Relaxed surfaces of Zr2ScSb (I-4)

Miller indices refer to the conventional cell with roughly a = 11.4 Å, c = 5.7 Å. A slab's termination, or an adsorbate's site, needn't be the most stable one. Unless it was free, the lattice is the bulk crystal's, which may come from another functional.

A (110) slab (8 Sb, 8 Sc and 16 Zr atoms, net moment 8.3 μB), relaxed in r2SCAN+rVV10:
32
Lattice="5.7032 0 0 2.8516 8.0443 0 0 0 29.4611" pbc="T T F"
Sc 5.796 2.574 7.759
Sb 2.948 2.07 7.897
Zr 4.129 7.777 7.882
Sc 2.798 4.966 8.167
Sb 5.656 5.392 8.475
Zr 7.262 7.888 9.313
Zr 4.326 3.22 10.401
Zr 1.212 1.479 10.548
Zr 4.131 6.553 10.869
Zr 7.174 4.852 10.96
Zr 4.481 0.153 12.25
Sb 2.743 2.669 12.781
Sc 5.6 3.053 13.296
Sb 5.835 5.946 13.387
Sc 2.975 5.435 13.764
Zr 1.372 0.271 13.906
Zr 7.075 7.773 15.555
Sc 2.975 2.609 15.697
Sb 5.835 2.098 16.074
Sc 5.6 4.991 16.165
Sb 2.743 5.375 16.68
Zr 4.481 7.891 17.212
Zr 1.471 3.192 18.502
Zr 4.131 1.491 18.593
Zr 6.915 6.566 18.913
Zr 4.326 4.825 19.06
Zr 1.559 0.156 20.148
Sb 5.656 2.652 20.986
Sc 2.798 3.078 21.294
Zr 4.129 0.267 21.58
Sb 2.948 5.974 21.564
Sc 5.796 5.47 21.702

A (101) slab (12 Sb, 12 Sc and 24 Zr atoms, net moment 6.6 μB), relaxed in r2SCAN+rVV10 with the first 20 atoms held:
48
Lattice="8.5348 0 0 0.9528 8.4815 0 0 0 29.6776" pbc="T T F"
Sb 7.557 3.623 11.829
Zr 1.15 5.873 11.981
Sc 6.585 6.299 12.598
Zr 7.548 0.678 12.774
Sb 3.417 2.518 13.351
Zr 1.812 0.06 13.614
Sc 3.445 5.349 14.069
Zr 0.71 3.42 14.187
Sc 6.111 3.193 14.344
Zr 5.057 0.192 14.582
Zr 8.924 6.721 14.88
Sb 5.996 5.897 15.444
Zr 8.273 1.022 15.923
Sc 2.834 2.121 16.18
Zr 3.523 7.478 16.443
Sb 2.005 4.925 16.569
Sb 5.651 1.92 16.927
Zr 7.779 4.169 17.079
Sc 4.679 4.596 17.697
Zr 6.595 7.456 17.873
Sc 1.062 7.491 7.79
Zr 0.95 2.459 8.001
Sb 5.487 4.237 8.142
Zr 3.679 1.957 8.815
Sc 5.152 7.097 8.891
Zr 2.654 5.011 9.055
Sc 8.126 4.877 9.266
Zr 7.034 1.896 9.412
Zr 1.329 0.059 10.078
Sb 7.836 7.596 10.259
Zr 1.666 2.799 10.928
Sc 4.768 3.818 11.049
Zr 4.469 0.687 11.321
Sb 3.932 6.59 11.464
Sb 1.542 0.828 18.471
Zr 0.896 6.83 18.721
Sc 1.583 3.706 19.247
Zr 7.373 1.741 19.287
Sc 4.237 1.495 19.469
Zr 4.105 6.96 19.788
Zr 7.082 4.965 19.882
Sb 4.163 4.206 20.726
Zr 7.262 7.85 20.801
Sc 0.938 0.455 21.33
Zr 1.563 5.79 21.439
Sb 8.617 3.229 21.787
Zr 5.918 2.212 21.959
Sb 3.78 0.147 22.127

A (121) slab (12 Sb, 12 Sc and 24 Zr atoms, net moment 11.6 μB), relaxed in r2SCAN+rVV10 with the first 18 atoms held:
48
Lattice="8.5348 0 0 2.8583 11.3897 0 0 0 26.2848" pbc="T T F"
Zr 8.501 8.872 11.192
Sc 2.834 1.054 11.297
Sc 3.445 4.886 11.74
Zr 8.273 0.187 12.019
Sc 6.111 2.835 12.458
Zr 9.245 3.108 12.498
Zr 5.429 9.532 12.461
Sc 6.585 6.394 12.629
Zr 9.685 6.289 13.373
Sb 3.911 7.193 13.491
Zr 5.057 0.045 13.59
Sb 3.417 2.676 13.649
Sb 7.902 8.566 14.062
Zr 10.83 9.555 14.196
Zr 1.812 0.36 14.514
Sb 7.557 4.345 14.515
Zr 7.548 1.288 14.988
Sc 4.74 4.86 15.093
Sc 3.884 8.731 7.597
Sc 1.537 0.94 8.016
Zr 9.334 7.928 8.414
Sc 7.032 10.436 8.616
Sc 4.647 2.42 8.77
Zr 3.428 5.868 8.772
Zr 10.26 10.649 8.8
Sb 2.011 3.39 9.596
Zr 7.842 2.331 9.776
Zr 6.02 7.673 9.758
Sb 4.39 10.253 9.939
Sb 6.026 4.727 10.037
Zr 8.996 5.799 10.464
Sb 5.621 0.527 10.735
Zr 2.788 7.962 10.776
Sc 5.344 8.707 15.592
Zr 1.663 4.004 15.68
Zr 4.466 1.86 16.304
Sc 8.119 6.671 16.268
Zr 2.736 6.891 16.392
Sc 8.446 10.165 16.56
Zr 2.984 10.196 17.117
Zr 7.011 3.849 17.347
Sb 5.744 11.006 17.406
Sb 5.48 6.442 17.516
Zr 1.156 1.945 17.675
Zr 3.658 4.171 17.907
Sb 6.877 1.033 17.98
Sb 9.6 8.148 18.4
Zr 9.542 5.159 18.455

A (301) slab (16 Sb, 16 Sc and 32 Zr atoms, net moment 9 μB), relaxed in r2SCAN+rVV10 with the first 23 atoms held:
64
Lattice="11.3764 0 0 5.6882 10.2733 0 0 0 27.5891" pbc="T T F"
Sc 7.38 4.834 11.808
Zr 10.44 6.421 11.836
Sc 5.996 1.523 12.008
Zr 10.213 3.202 12.218
Sc 3.996 4.494 12.321
Sc 5.38 8.146 12.348
Zr 9.3 9.73 12.478
Sb 8.023 7.253 13.305
Sb 10.976 0.61 13.396
Zr 2.076 2.255 13.419
Zr 12.313 5.133 13.774
Zr 12.54 8.989 13.816
Sb 14.729 6.81 13.972
Sb 6.089 3.549 14.127
Zr 8.149 1.506 14.302
Zr 8.915 4.731 14.602
Zr 4.752 0.897 14.994
Sc 7.38 9.584 14.966
Sc 5.996 6.272 15.166
Zr 10.213 7.952 15.375
Sc 11.069 2.622 15.506
Sc 15.373 9.243 15.479
Zr 3.612 4.206 15.635
Sb 11.686 4.339 7.639
Sb 8.957 7.602 7.577
Zr 6.899 9.78 7.829
Zr 2.27 2.266 8.162
Zr 14.337 5.507 8.514
Sc 13.223 10.186 8.635
Sc 11.591 7.053 8.79
Zr 10.568 1.784 8.853
Sc 5.221 3.329 9.108
Sc 9.693 10.09 9.083
Zr 9.375 5.024 9.341
Zr 15.954 8.81 9.371
Sb 7.945 2.554 9.984
Sb 5.331 6.076 10.17
Zr 7.805 7.798 10.247
Zr 12.52 4.224 10.61
Zr 0.984 0.41 10.717
Sb 3.383 2.054 10.862
Sb 11.757 9.081 10.946
Zr 13.82 7.054 11.102
Zr 8.907 0.072 11.438
Sb 2.296 1.722 16.484
Sb 10.98 5.36 16.579
Zr 13.449 7.008 16.595
Zr 6.94 3.45 16.882
Zr 12.28 9.917 16.887
Sb 9.077 1.278 17.106
Zr 8.166 6.247 17.51
Sb 6.058 8.366 17.551
Zr 9.017 9.514 17.722
Zr 4.717 5.61 18.023
Sc 13.094 4.047 18.185
Zr 4.679 2.263 18.271
Sc 11.62 0.877 18.422
Sc 9.673 3.706 18.682
Sc 11.128 7.323 18.739
Zr 14.569 8.949 18.692
Zr 7.576 1.545 19.541
Zr 6.871 4.324 19.656
Sb 13.742 6.369 19.687
Sb 11.048 10.029 19.75

A (211) slab (12 Sb, 12 Sc and 24 Zr atoms, net moment 9.2 μB), relaxed in r2SCAN+rVV10 with the first 20 atoms held:
48
Lattice="8.5348 0 0 -2.8583 11.3897 0 0 0 26.7028" pbc="T T F"
Sb 2.539 7.71 11.297
Sc 6.653 1.148 11.384
Sc 5.089 9.185 11.419
Zr 1.94 4.841 11.61
Zr 5.012 6.111 12.267
Zr -0.389 7.847 12.285
Zr -1.15 10.821 12.818
Sc 1.95 10.078 12.924
Sb 6.07 3.505 13
Sc 3.377 2.314 13.162
Zr 0.242 2.355 13.435
Sb 4.624 10.942 13.721
Zr 2.525 7.245 14.166
Zr -0.691 5.674 14.312
Zr 5.77 8.17 14.479
Sb 1.931 4.375 14.668
Sb 3.491 0.126 15.093
Sc 6.042 1.601 15.215
Sc 4.748 4.954 15.181
Zr 0.034 8.646 15.406
Sb 4.346 3.824 7.424
Sc 6.921 5.186 7.749
Zr 6.875 2.393 8.56
Zr 1.453 4.069 8.626
Sc 3.775 6.189 9.144
Sb 5.146 11.106 9.088
Zr 0.73 6.878 9.204
Sc 2.432 9.891 9.401
Sb 6.462 7.141 9.837
Zr -0.768 9.844 9.847
Zr 4.47 3.404 10.319
Zr 1.183 1.872 10.624
Zr -0.858 4.37 10.696
Sb 3.833 0.556 10.822
Zr 0.602 0.304 15.954
Zr 3.111 9.935 16.041
Zr -0.163 3.215 16.64
Sc 2.943 2.48 16.793
Sb 4.109 7.276 16.9
Sc 1.416 6.068 16.983
Zr 6.867 6.187 17.133
Sb 5.612 3.378 17.636
Zr 5.973 9.47 17.83
Zr 0.515 10.905 17.914
Zr 6.764 0.537 18.045
Sb -0.046 8.093 18.607
Zr 1.015 1.08 18.733
Sc 2.743 8.977 18.879

A (100) slab (8 Sb, 8 Sc and 16 Zr atoms, net moment 4 μB), relaxed in r2SCAN+rVV10:
32
Lattice="5.7032 0 0 0 11.3764 0 0 0 25.761" pbc="T T F"
Sb 2.748 8.034 7.426
Sc 5.647 7.58 7.558
Zr 4.668 0.88 8.467
Zr 1.409 10.417 8.672
Sc 2.898 5.396 8.817
Zr 1.394 2.498 9.313
Sb 0.047 5.239 9.309
Zr 4.281 9.335 9.647
Zr 1.449 7.747 10.354
Sb 2.998 0.453 10.719
Zr 4.176 3.234 10.755
Sc 0.141 0.324 11.258
Zr 4.009 6.593 11.68
Zr 1.538 4.536 11.866
Sb 5.535 8.975 12.468
Sc 2.687 9.621 12.509
Sc 2.687 1.755 13.252
Sb 5.535 2.401 13.293
Zr 1.538 6.84 13.895
Zr 4.009 4.783 14.081
Sc 0.141 11.053 14.503
Zr 4.176 8.142 15.006
Sb 2.998 10.924 15.042
Zr 1.449 3.629 15.407
Zr 4.281 2.041 16.114
Zr 1.394 8.878 16.448
Sb 0.047 6.137 16.452
Sc 2.898 5.98 16.944
Zr 1.409 0.959 17.089
Zr 4.668 10.496 17.294
Sc 5.647 3.796 18.203
Sb 2.748 3.342 18.335

A (312) slab (20 Sb, 20 Sc and 40 Zr atoms, net moment 14.8 μB), relaxed in r2SCAN+rVV10 with the first 31 atoms held:
80
Lattice="8.5348 0 0 -3.811 19.3501 0 0 0 27.1559" pbc="T T F"
Sc 4.137 5.087 11.382
Sb 0.025 7.914 11.39
Zr 0.62 10.826 11.461
Zr 4.059 1.906 11.61
Sb 2.719 14.539 11.75
Sc -1.387 17.357 11.744
Sb 1.307 18.557 11.818
Zr 3.865 11.673 11.949
Zr 7.193 3.604 11.969
Sc 2.842 8.381 12.006
Zr 4.013 17.343 12.019
Sc 0.997 5.667 13.034
Zr -1.871 11.957 12.952
Zr 6.432 6.416 13.075
Sb -1.272 14.832 13.208
Zr 6.891 1.076 13.53
Sc 1.278 16.255 13.617
Sb -2.833 19.082 13.624
Zr 1.572 2.645 13.696
Zr 1.201 13.075 13.845
Sb 3.671 6.357 13.984
Sc -0.434 9.176 13.978
Sb 2.259 10.375 14.053
Sc 3.795 0.199 14.241
Zr 4.817 3.491 14.184
Zr 4.335 14.773 14.204
Zr 4.966 9.161 14.254
Zr 7.616 3.776 15.186
Sc -1.861 16.835 15.268
Zr 3.574 17.584 15.31
Sb -0.32 6.65 15.442
Zr 0.679 0.722 7.897
Sc 2.856 2.662 8.646
Sb 0.571 11.686 8.679
Zr -0.183 3.287 8.774
Sb -0.906 16.001 9.101
Sc 3.062 13.199 9.177
Zr -0.493 18.996 9.239
Sb 5.559 3.35 9.417
Zr -3.38 17.619 9.368
Sc 1.455 6.17 9.527
Sb 4.181 7.448 9.477
Zr 3.112 10.192 9.486
Sc 1.908 16.606 9.732
Zr 6.727 0.624 9.85
Zr -2.32 11.832 9.859
Zr 6.798 6.031 9.971
Sc 0.047 13.795 10.765
Zr 5.49 14.607 10.778
Zr 0.998 0.861 10.87
Sb 1.607 3.718 11.01
Zr 5.907 9.279 11.396
Zr 4.043 12.211 15.763
Sc 2.252 8.122 15.929
Sb -1.85 10.831 15.92
Zr -1.274 13.766 15.934
Zr 2.139 4.918 16.077
Sc 0.486 0.955 16.266
Sb 3.15 2.184 16.274
Zr 5.32 6.633 16.338
Zr 1.901 14.53 16.346
Zr 5.896 1.047 16.43
Sb 0.877 17.523 16.394
Sc 0.987 11.324 16.572
Zr 4.801 14.938 17.186
Zr 4.579 9.38 17.627
Sc -0.853 8.574 17.652
Zr 4.991 4.058 17.765
Sb -3.189 17.793 17.781
Zr -0.457 5.47 18.09
Zr -0.89 15.903 18.114
Sc -0.688 19.249 18.059
Sb 7.529 2.618 18.219
Zr 2.954 6.438 18.447
Sc -2.381 12.158 18.425
Zr 3.049 12.154 18.583
Sb 0.324 13.347 18.646
Sc 1.83 3.284 18.685
Sb 1.828 9.298 18.67
Zr 5.743 6.808 19.22

A (231) slab (16 Sb, 16 Sc and 32 Zr atoms, net moment 15.5 μB), relaxed in r2SCAN+rVV10 with the first 21 atoms held:
64
Lattice="8.5348 0 0 -3.771 15.6623 0 0 0 26.9053" pbc="T T F"
Zr 5.429 8.892 12.096
Sb -2.259 13.578 12.15
Sc 3.445 4.21 12.523
Sb 1.88 15.408 12.586
Zr -0.62 11.011 12.73
Sc 2.834 0.384 13.022
Sc 6.585 5.888 13.021
Zr 4.67 11.541 13.551
Sc 6.111 2.394 13.717
Zr 0.71 2.668 13.689
Sb 3.911 6.872 13.663
Zr 1.15 5.966 13.767
Zr 2.295 9.335 13.774
Zr 1.871 12.556 13.786
Sb -0.633 8.343 13.883
Zr 4.502 15.38 13.933
Sb 3.417 2.528 14.911
Zr -1.201 13.504 14.857
Sb -0.978 4.358 15.347
Sc 5.351 8.822 15.284
Zr 1.286 15.624 15.491
Sc 3.813 6.811 7.716
Sc -1.439 8.643 8.312
Zr 1.639 8.908 8.439
Zr 0.683 6.261 8.65
Sb 4.382 9.126 9.331
Zr 3.453 4.397 9.452
Sb -0.069 10.865 9.699
Sc -2.252 15.209 9.823
Zr 5.957 6.441 9.985
Sc 4.622 1.139 10.257
Sc 5.71 11.511 10.282
Sb 1.996 2.246 10.829
Zr 2.772 7.019 10.829
Sb 6.042 3.64 10.918
Sc 0.408 13.498 10.904
Zr -0.049 7.987 11.037
Zr 3.601 13.697 11.046
Zr 0.45 4.782 11.109
Zr 2.555 10.769 11.2
Zr 7.849 1.272 11.269
Sc 4.766 4.965 15.785
Sc -0.077 10.473 15.899
Zr 1.792 0.511 16.333
Sc -0.417 7.045 16.481
Zr 2.735 7.283 16.53
Zr 3.007 10.596 16.468
Sb 5.758 11.473 16.503
Zr 4.184 14.025 16.524
Zr 7.535 1.583 16.618
Zr 1.664 4.312 16.563
Sb 1.281 12.963 16.758
Zr 4.444 2.418 17.688
Sb 5.477 7.133 17.729
Sc -1.341 13.551 17.94
Zr 7.021 4.599 18.223
Sb 1.071 9.001 18.201
Sc 1.853 15.258 18.537
Zr 3.656 5.039 18.677
Zr 1.162 2.818 19.019
Zr 1.013 6.123 18.97
Zr -3.612 15.532 19.019
Sb 2.934 0.452 19.339
Sb 6.834 2.048 19.586

A (141) slab (20 Sb, 20 Sc and 40 Zr atoms, net moment 9.5 μB), relaxed in r2SCAN+rVV10 with the first 24 atoms held:
80
Lattice="11.7429 0 0 -1.3558 12.6535 0 0 0 26.5977" pbc="T T F"
Zr 5.393 2.18 11.197
Sc 6.016 9.896 11.281
Sc 7.953 7.062 11.483
Sc 4.088 6.515 11.596
Sb 0.178 11.842 11.646
Sb 7.743 11.949 12.468
Zr -0.161 3.322 12.553
Sb 10.393 8.034 12.788
Zr 3.253 9.227 13.052
Zr 3.286 3.926 13.196
Zr 8.656 2.1 13.262
Zr 6.478 4.865 13.264
Zr 1.288 6.823 13.305
Zr 4.958 12.076 13.29
Sb 5.892 7.906 13.416
Sc 3.351 0.59 13.474
Zr 9.548 5.196 13.681
Sc 11.527 0.259 13.765
Sc 0.365 10.078 13.967
Sb 5.689 2.205 14.13
Sc 8.243 9.53 14.079
Sb 1.511 2.311 14.951
Zr 3.994 6.338 15.037
Sb 2.805 11.05 15.272
Sb -0.532 6.033 7.383
Sb 1.966 1.891 7.764
Zr 2.104 10.156 7.985
Zr 6.752 2.968 8.322
Sb 9.366 1.898 8.361
Sc 5.294 7.101 8.431
Zr 10.804 8.752 8.386
Zr 5.191 10.738 8.382
Zr 8.366 11.62 8.426
Zr 4.53 0.77 8.534
Zr 8.551 5.784 8.486
Sc 1.859 6.923 8.701
Zr -0.081 11.8 8.834
Sc -0.069 3.586 8.937
Sc 3.782 3.982 8.9
Sb 7.685 8.736 8.856
Sb 3.63 8.854 10.06
Zr 7.456 0.348 10.18
Sb 6.198 5.017 10.289
Zr 10.829 6.237 10.517
Zr 10.863 0.931 10.685
Zr 2.291 1.859 10.767
Zr 8.86 3.794 10.808
Zr 0.81 9.092 10.796
Zr 3.116 11.68 10.807
Sb 1.727 4.9 10.889
Sc 9.506 10.195 10.891
Zr 7.447 12.269 15.64
Zr 7.369 6.937 15.713
Zr 5.422 9.878 15.699
Zr 1.036 5.107 15.752
Zr 10.602 7.904 15.798
Sb 10.102 10.9 15.814
Zr 10.466 2.398 15.869
Sc 7.441 3.592 16.054
Zr 1.989 8.229 16.226
Sc 3.956 3.236 16.307
Sc 5.855 0.475 16.499
Sb 9.799 5.238 16.577
Sc 0.665 12.538 16.576
Zr 8.072 9.381 17.226
Sb 5.653 5.363 17.609
Zr 10.932 0.152 17.969
Sb 8.307 1.452 17.994
Zr 1.22 2.68 17.974
Zr 5.034 8.193 18.048
Zr 2.812 5.583 18.066
Zr -0.122 9.778 18.064
Zr 3.122 10.802 18.196
Zr 6.106 11.214 18.357
Sb 3.716 1.1 18.541
Sc -0.095 6.623 18.48
Sc 8.211 6.499 18.67
Sc 5.945 2.805 18.878
Sc 10.136 3.56 18.85
Sb 2.227 8.234 19.3

A (001) slab (16 Sb, 16 Sc and 32 Zr atoms, net moment 13.1 μB), relaxed in r2SCAN+rVV10:
64
Lattice="11.3764 0 0 0 11.3764 0 0 0 26.2712" pbc="T T F"
Zr 2.35 1.921 7.795
Zr 9.026 9.455 7.795
Zr 10.42 0.987 7.991
Zr 0.957 10.389 7.991
Sb 5.407 2.397 8.566
Sb 5.969 8.98 8.566
Sc 0.36 3.982 8.797
Sb 9.078 5.195 8.778
Sb 2.298 6.182 8.778
Sc 11.016 7.394 8.797
Sc 7.346 0.21 9.024
Sc 4.03 11.167 9.024
Zr 3.248 3.65 10.149
Zr 8.128 7.726 10.149
Zr 9.244 2.495 10.203
Zr 2.133 8.882 10.203
Zr 1.17 0.915 10.316
Zr 10.206 10.462 10.316
Zr 6.684 4.544 10.528
Zr 4.692 6.832 10.528
Sc 5.353 1.734 11.502
Sc 6.024 9.643 11.502
Sb 0.36 3.395 11.65
Sb 11.016 7.982 11.65
Sc 9.623 5.401 11.717
Sc 1.754 5.976 11.717
Sb 7.973 0.44 11.888
Sb 3.404 10.937 11.888
Zr 4.521 4.712 12.853
Zr 6.855 6.665 12.853
Zr 7.756 3.26 13.056
Zr 3.62 8.117 13.056
Zr 2.429 2.068 13.215
Zr 8.948 9.309 13.215
Zr 10.4 1.167 13.418
Zr 0.977 10.209 13.418
Sb 5.249 2.285 14.384
Sb 6.128 9.092 14.384
Sc 0.288 3.934 14.554
Sb 9.083 5.328 14.621
Sb 2.294 6.049 14.621
Sc 11.089 7.442 14.554
Sc 7.422 0.335 14.769
Sc 3.954 11.041 14.769
Zr 1.144 0.996 15.743
Zr 10.233 10.38 15.743
Zr 6.603 4.518 15.955
Zr 4.774 6.859 15.955
Zr 9.338 2.44 16.122
Zr 3.194 3.555 16.068
Zr 8.183 7.821 16.068
Zr 2.038 8.936 16.122
Sc 5.479 1.658 17.247
Sc 5.898 9.719 17.247
Sb 0.494 3.39 17.493
Sc 9.67 5.328 17.475
Sc 1.706 6.049 17.475
Sb 10.883 7.986 17.493
Sb 8.085 0.281 17.705
Sb 3.292 11.096 17.705
Zr 4.701 4.731 18.28
Zr 6.675 6.645 18.28
Zr 7.61 3.338 18.476
Zr 3.767 8.038 18.476

A (411) slab (20 Sb, 20 Sc and 40 Zr atoms, net moment 10.3 μB), relaxed in r2SCAN+rVV10 with the first 26 atoms held:
80
Lattice="11.7429 0 0 1.3558 12.6535 0 0 0 27.0441" pbc="T T F"
Sc 11.378 6.208 11.375
Zr 8.698 10.551 11.362
Zr 5.628 11.024 11.606
Sc 5.727 3.538 11.712
Sb 1.696 8.267 11.833
Sc 2.159 3.316 12.093
Sb 8.938 7.675 12.079
Zr 11.182 12.573 12.468
Zr 6.38 0.666 12.937
Zr 4.335 8.163 13.199
Sc 11.088 9.23 13.3
Zr 2.146 10.967 13.275
Sb 3.999 5.095 13.499
Zr 6.785 5.927 13.466
Zr 8.597 3.397 13.615
Sb 11.564 4.269 13.552
Zr 3.187 0.913 13.846
Sc 7.223 9.224 13.859
Zr 11.86 1.386 14.09
Sc 1.572 6.554 14.196
Sb 9.284 11.283 14.317
Sc 9.748 6.331 14.577
Sb 4.783 10.691 14.563
Zr 5.672 2.936 14.951
Zr 2.225 3.682 15.421
Zr 11.923 11.179 15.683
Zr 7.653 6.795 7.889
Zr 4.709 7.671 8.102
Sc 7.883 3.276 8.332
Sb 1.88 11.541 8.379
Zr 0.836 1.932 8.523
Sb 9.53 10.88 8.466
Zr 10.392 5.161 8.569
Zr 4.651 12.289 8.716
Sc 3.746 2.957 8.849
Zr 6.759 9.915 8.782
Zr 1.131 7.73 8.939
Sc 9.864 0.495 9.161
Sb 5.742 5.14 9.254
Zr 9.683 8.072 9.335
Sc 6.311 0.318 9.512
Sb 1.412 4.69 9.468
Zr 3.626 9.553 10.035
Zr 11.877 10.314 10.39
Zr 8.418 5.168 10.726
Sc 3.494 6.236 10.761
Zr 6.322 7.89 10.803
Zr 10.928 2.929 10.893
Sb 8.152 2.061 11.006
Zr 1.08 0.343 11.073
Sb 4.017 1.239 11.099
Zr 8.439 1.337 15.7
Sc 6.955 12.232 15.834
Zr 4.514 6.468 16.014
Sb 7.451 7.36 16.048
Sb 11.501 8.066 16.034
Zr 2.587 8.949 16.094
Zr 10.833 4.023 16.353
Sc 3.078 12.184 16.438
Zr 7.703 4.441 16.511
Sb 3.769 1.618 16.774
Sc 9.142 9.636 16.861
Sb 11.101 1.163 16.958
Sc 5.617 9.414 17.203
Zr 1.556 5.938 17.315
Zr 4.5 4.286 17.936
Zr 9.64 6.394 17.948
Zr 6.513 1.695 18.002
Zr 12.161 9.665 18.341
Zr 10.306 12.157 18.299
Sc 1.509 2.669 18.368
Zr 6.543 6.772 18.721
Zr 3.704 7.415 18.7
Sb 7.472 11.311 18.656
Sc 9.461 2.686 18.846
Sb 3.289 10.325 18.812
Sc 4.974 12.65 19.106
Sb 11.516 4.73 19.358
Sc 1.446 12.492 19.416
Sb 7.021 4.108 19.538

A (111) slab (20 Sb, 20 Sc and 40 Zr atoms, net moment 10.9 μB), relaxed in r2SCAN+rVV10 with the first 23 atoms held:
80
Lattice="12.7259 0 0 -2.5559 12.4666 0 0 0 26.2974" pbc="T T F"
Sc 6.134 11.832 11.4
Zr 2.809 12.231 11.351
Zr 0.091 0.277 11.553
Sb 4.226 9.629 11.6
Sc -0.28 3.595 11.819
Zr 1.391 9.04 12.153
Zr 6.079 5.629 12.761
Zr 10.166 1.737 12.938
Sc 2.744 4.776 12.951
Sc 6.684 8.857 13.035
Zr -1.593 9.765 13.216
Sb 8.401 11.215 13.183
Sb 1.686 2.05 13.329
Sb 7.333 0.974 13.418
Zr 4.771 2.349 13.362
Zr 0.486 11.901 13.401
Sc -0.229 6.641 13.726
Zr 9.172 7.04 13.677
Sb 10.589 4.438 13.927
Zr 3.898 7.553 13.88
Sc 3.527 10.871 14.145
Zr 7.754 3.85 14.479
Zr 12.442 0.438 15.088
Zr 3.979 7.167 7.83
Sc 5.264 2.708 8.304
Sb -1.717 9.106 8.339
Zr 8.394 3.574 8.356
Sc 9.131 6.841 8.394
Sb 1.627 12.418 8.5
Zr -2.421 12.04 8.604
Sb 7.355 11.569 8.664
Zr 7.278 0.411 8.785
Zr 0.93 7.761 8.819
Sc 2.324 4.683 8.949
Zr 11.601 4.965 9.097
Zr 2.881 9.816 9.098
Sb 0.43 2.401 9.184
Zr 6.378 5.525 9.3
Sc 6.051 8.926 9.347
Zr 10.275 1.91 9.946
Zr -0.214 10.726 10.382
Sc 9.101 9.986 10.528
Sc 2.857 1.508 10.639
Zr 3.765 6.956 10.622
Sb 4.5 3.923 10.845
Zr 7.246 2.528 10.937
Sb 8.009 7.311 10.992
Zr 11.15 7.56 10.979
Zr 9.367 4.684 11.11
Sb 0.964 6.111 11.134
Zr 1.279 9.057 15.283
Sc 6.624 12.1 15.345
Sc 0.284 3.659 15.369
Zr 4.78 4.514 15.53
Sb 2.031 6.013 15.497
Zr 6.756 6.779 15.497
Sb -1.538 8.218 15.746
Sb 5.484 9.411 15.68
Zr 8.629 9.584 15.799
Zr 2.835 1.896 16.003
Sb 1.743 11.844 16.133
Sc 6.365 1.536 16.227
Zr 10.19 2.409 16.493
Sc 9.909 5.735 16.525
Zr -1.058 11.094 16.563
Zr 3.46 7.804 17.273
Zr 7.31 4.349 17.487
Sc 0.297 6.951 17.638
Zr 0.5 1.675 17.716
Sc 3.919 10.937 17.722
Zr 8.771 11.903 17.726
Zr 2.243 4.321 17.91
Sb 8.55 0.494 18.112
Sb -0.801 4.268 18.115
Sb 4.779 2.99 18.243
Sb 8.052 7.238 18.212
Zr 6.777 9.856 18.223
Zr 1.25 9.723 18.354
Sc 10.407 9.05 18.501
Sc 3.468 0.373 18.677
